Relaxed surfaces of CrGe (P213)

Miller indices refer to the conventional cell with roughly a = 4.8 Å. A slab's termination, or an adsorbate's site, needn't be the most stable one. Unless it was free, the lattice is the bulk crystal's, which may come from another functional.

A (100) slab (12 Cr and 12 Ge atoms, net moment 1 μB), relaxed in r2SCAN:
24
Lattice="4.8907 0 0 0 4.9143 0 0 0 27.5598" pbc="T T F"
Ge 0.833 3.839 7.181
Cr 3.28 2.843 7.378
Ge 2.9 0.413 7.941
Cr 0.549 1.451 8.203
Cr 4.348 3.908 9.557
Ge 1.891 2.879 9.737
Ge 4.378 1.378 10.491
Cr 1.926 0.345 10.64
Cr 3 2.785 12.013
Ge 0.505 3.896 12.156
Ge 2.943 0.408 12.964
Cr 0.535 1.502 13.092
Cr 4.356 3.959 14.467
Ge 1.947 2.865 14.596
Ge 4.386 1.439 15.404
Cr 1.891 0.328 15.547
Cr 2.965 2.802 16.92
Ge 0.513 3.835 17.069
Ge 2.999 0.422 17.822
Cr 0.543 1.451 18.003
Cr 4.342 3.909 19.357
Ge 1.991 2.87 19.618
Cr 1.611 0.386 20.182
Ge 4.058 1.382 20.378

A (110) slab (12 Cr and 12 Ge atoms, net moment 0.5 μB), relaxed in r2SCAN:
24
Lattice="4.9143 0 0 0 6.9099 0 0 0 24.1908" pbc="T T F"
Ge 1.864 1.027 7.051
Ge 3.113 3.06 7.6
Cr 4.321 0.8 7.866
Cr 0.652 3.284 8.523
Cr 2.969 5.31 8.77
Ge 0.492 5.798 9.229
Cr 1.897 0.941 9.639
Ge 4.364 1.712 10.203
Ge 2.041 3.498 10.584
Cr 4.434 4.25 11.212
Ge 3.013 6.272 11.358
Cr 0.59 6.886 11.863
Cr 3.047 1.721 12.328
Ge 0.556 2.335 12.833
Cr 1.977 4.357 12.979
Ge 4.498 5.109 13.607
Ge 1.906 6.895 13.988
Cr 4.354 0.756 14.552
Ge 2.949 2.809 14.962
Cr 0.512 3.297 15.421
Cr 3.109 5.323 15.668
Cr 1.864 0.897 16.324
Ge 0.656 5.547 16.591
Ge 4.321 0.67 17.14

A (201) slab (20 Cr and 20 Ge atoms, net moment 1.1 μB), relaxed in r2SCAN:
40
Lattice="4.8907 0 0 0 10.974 0 0 0 23.838" pbc="T T F"
Ge 2.749 3.668 6.211
Ge 1.341 0.735 6.388
Cr 1.742 8.985 6.371
Ge 0.195 6.995 6.488
Ge 4.237 9.84 6.564
Cr 2.689 6.172 6.671
Cr 0.332 4.415 6.811
Cr 3.811 1.553 6.986
Cr 1.585 2.396 8.434
Ge 2.842 8.068 8.426
Cr 2.701 10.628 8.58
Ge 4.05 3.38 8.809
Ge 1.624 5.024 8.836
Cr 0.387 8.89 8.949
Ge 0.226 0.452 9.099
Cr 4.094 6.034 9.132
Ge 2.685 1.439 10.552
Cr 1.689 6.802 10.676
Cr 2.754 3.998 10.86
Ge 4.15 7.837 10.999
Ge 1.683 9.503 10.96
Cr 0.296 2.355 11.14
Cr 4.114 10.511 11.27
Ge 0.272 4.921 11.446
Cr 1.697 0.203 12.911
Ge 2.736 5.905 12.858
Cr 2.709 8.429 12.968
Ge 4.143 1.245 13.156
Ge 1.66 2.867 13.185
Cr 0.309 6.701 13.436
Cr 4.109 3.915 13.493
Ge 0.185 9.217 13.666
Cr 1.602 4.749 14.95
Ge 2.982 10.058 15.073
Cr 2.913 1.875 15.188
Cr 0.537 0.226 15.319
Cr 2.831 7.239 15.261
Ge 0.464 2.688 15.942
Ge 3.977 4.82 15.997
Ge 0.408 6.955 16.053

A (210) slab (20 Cr and 20 Ge atoms, net moment 0.9 μB), relaxed in r2SCAN:
40
Lattice="4.9143 0 0 0 10.9318 0 0 0 25.492" pbc="T T F"
Ge 3.157 1.199 7.334
Ge 1.795 5.234 7.568
Cr 0.718 1.7 7.993
Ge 2.242 7.545 8.458
Cr 1.976 10.032 8.491
Cr 4.359 6.101 8.571
Cr 3.14 3.417 8.764
Ge 4.437 10.505 8.853
Ge 0.598 3.863 9.449
Ge 2.083 1.348 10.019
Cr 0.604 8.481 10.187
Cr 1.934 5.817 10.35
Cr 4.446 1.822 10.827
Cr 3.057 10.035 10.992
Ge 4.391 6.296 11.114
Ge 3.041 3.732 11.56
Ge 0.535 10.472 11.74
Ge 2.02 7.865 12.122
Cr 0.638 4.143 12.286
Cr 1.932 1.435 12.542
Cr 4.389 8.373 12.95
Cr 3.096 5.665 13.206
Ge 4.477 1.943 13.37
Ge 2.992 10.268 13.752
Ge 0.583 6.076 13.932
Ge 1.934 3.512 14.378
Cr 0.6 10.705 14.5
Cr 1.989 7.987 14.665
Cr 4.392 3.991 15.142
Cr 3.061 1.327 15.305
Ge 4.541 8.46 15.473
Ge 3.056 5.946 16.043
Ge 1.979 10.235 16.639
Cr 0.683 6.391 16.728
Cr 1.902 3.707 16.921
Ge 4.699 2.263 17.034
Cr 4.433 10.708 17.001
Cr 3.175 8.108 17.499
Ge 4.252 4.574 17.924
Ge 0.7 8.609 18.159
